Relaxed structures from a DFT study of interstitial N next to interstitial N in AlN (P63mc)

They can include metastable forms, forms that only their symmetry keeps from distorting, and reference structures, such as a clean host or a free molecule. Many lattices were held, and may come from another functional. Learned potentials proposed many of the starting structures, and made any amorphous part.

A supercell with the defect (80 Al and 82 N atoms, charge -2), relaxed in r2SCAN:
162
Lattice="-12.4285 0 0 6.2142 -5.3817 9.9579 -1.5536 13.4542 0" pbc="T T T"
Al -12.4 1.829 0.024
Al -6.207 1.794 0
Al -3.101 1.808 0.017
Al -1.552 4.493 0.003
Al -4.699 9.836 0.011
Al -10.885 9.865 0.002
Al -7.772 9.861 0.006
Al -1.548 9.862 0.024
Al -6.242 12.541 0.009
Al -12.396 12.568 0.035
Al -9.325 12.562 0.025
N -1.559 -0.905 1.82
N -10.876 4.453 1.833
N -0.033 7.185 1.829
N -10.855 -0.885 1.93
N -7.774 -0.889 1.921
N -4.681 -0.878 1.915
N -9.317 1.801 1.898
N -6.22 1.804 1.903
N -3.115 1.806 1.911
N 0.018 1.801 1.916
N -7.773 4.478 1.884
N -4.664 4.483 1.896
N -1.551 4.487 1.902
N -9.321 7.175 1.895
N -6.208 7.169 1.884
N -3.109 7.168 1.892
N -4.665 9.832 1.922
N -1.551 9.848 1.919
N -10.881 9.863 1.896
N -7.756 9.873 1.895
Al -1.551 0.867 2.432
Al -10.908 6.261 2.352
Al -4.652 11.662 2.419
Al -1.573 11.669 2.436
Al -10.869 0.904 2.503
Al -7.771 0.907 2.495
Al -4.663 0.906 2.49
Al -9.334 3.598 2.485
Al -6.22 3.595 2.496
Al -3.105 3.592 2.496
Al 0.004 3.588 2.511
Al -7.752 6.273 2.465
Al -4.657 6.277 2.489
Al -1.554 6.282 2.504
Al -9.314 8.987 2.467
Al -6.217 8.959 2.502
Al -3.108 8.959 2.497
Al 0.002 8.95 2.493
Al -10.875 11.654 2.506
Al -7.766 11.67 2.492
N 1.145 6.045 4.113
N -7.665 6.286 4.324
N -9.261 9.065 4.327
N -9.313 -1.805 4.402
N -3.11 -1.796 4.358
N 0.006 -1.804 4.366
N -6.203 -1.744 4.381
N -7.776 0.916 4.393
N -4.666 0.922 4.388
N -1.567 0.868 4.359
N 1.559 0.893 4.401
N -0.037 3.524 4.403
N -9.334 3.611 4.381
N -6.228 3.603 4.395
N -3.116 3.586 4.391
N -4.641 6.271 4.376
N -1.612 6.278 4.395
N 0.024 8.948 4.391
N -6.211 8.971 4.408
N -3.1 8.966 4.399
Al -1.554 -0.916 4.948
Al -7.768 -0.883 4.977
Al -4.643 -0.873 4.961
Al 1.556 -0.909 4.968
Al -9.331 1.818 4.985
Al -6.22 1.811 4.977
Al -3.097 1.793 4.96
Al -0.023 1.758 4.974
Al -7.792 4.529 4.983
Al -4.662 4.489 4.981
Al -1.556 4.484 4.98
Al 1.524 4.472 5.02
Al -6.151 7.17 5.013
Al -3.114 7.174 4.997
Al -0.02 7.157 5.02
Al -9.021 7.354 5.014
Al 1.584 9.837 4.988
Al -7.732 9.94 5.005
Al -4.652 9.873 4.974
Al -1.534 9.857 4.973
N 1.924 6.461 5.364
N -8.579 7.629 6.749
N -3.092 -3.586 6.872
N 0.018 -3.587 6.878
N 3.133 -3.597 6.886
N -6.132 -3.419 6.884
N -7.771 -0.869 6.874
N -1.551 -0.919 6.857
N 1.559 -0.903 6.871
N -4.627 -0.842 6.865
N -0.031 1.731 6.876
N -6.22 1.809 6.877
N -3.098 1.794 6.868
N 3.103 1.808 6.88
N 1.464 4.319 6.913
N -7.782 4.514 6.879
N -4.656 4.474 6.883
N -1.577 4.468 6.891
N -6.06 7.157 6.894
N -3.106 7.176 6.89
N -0.155 7.182 6.914
Al 1.389 6.17 7.293
Al -3.106 -1.802 7.446
Al 0.006 -1.802 7.456
Al 3.114 -1.794 7.463
Al -6.184 -1.703 7.473
Al -7.783 0.916 7.459
Al -4.653 0.927 7.457
Al -1.57 0.86 7.461
Al 1.551 0.894 7.458
Al -0.06 3.509 7.491
Al -6.23 3.608 7.458
Al -3.116 3.575 7.469
Al 3.081 3.616 7.488
Al -4.605 6.265 7.502
Al -1.607 6.261 7.507
Al 0.018 8.943 7.485
Al -6.227 8.961 7.454
Al -3.097 8.967 7.464
Al -7.67 6.293 7.558
Al 3.184 9.088 7.55
N 2.875 7.012 7.738
N -3.101 -1.799 9.343
N 4.647 0.898 9.349
N -4.652 -4.478 9.372
N -1.547 -4.482 9.373
N 1.56 -4.481 9.386
N 4.691 -4.375 9.436
N -6.208 -1.755 9.363
N 0.002 -1.794 9.361
N 3.103 -1.778 9.366
N -4.659 0.908 9.359
N -1.567 0.875 9.364
N 1.55 0.893 9.36
N -0.043 3.537 9.382
N -6.215 3.588 9.35
N -3.117 3.581 9.372
N 3.106 3.588 9.385
N 1.405 6.185 9.442
N -4.636 6.274 9.398
N -1.598 6.268 9.398
N -7.66 6.248 9.45
Al 3.055 7.143 9.668
Al -4.651 -0.899 9.923
Al -1.557 -0.913 9.949
Al -6.234 1.802 9.917
Al -3.105 1.794 9.949
Al -3.104 -3.586 9.951
Al 1.553 -0.896 9.954
Al -0.009 1.769 9.956
Al 3.103 1.797 9.956
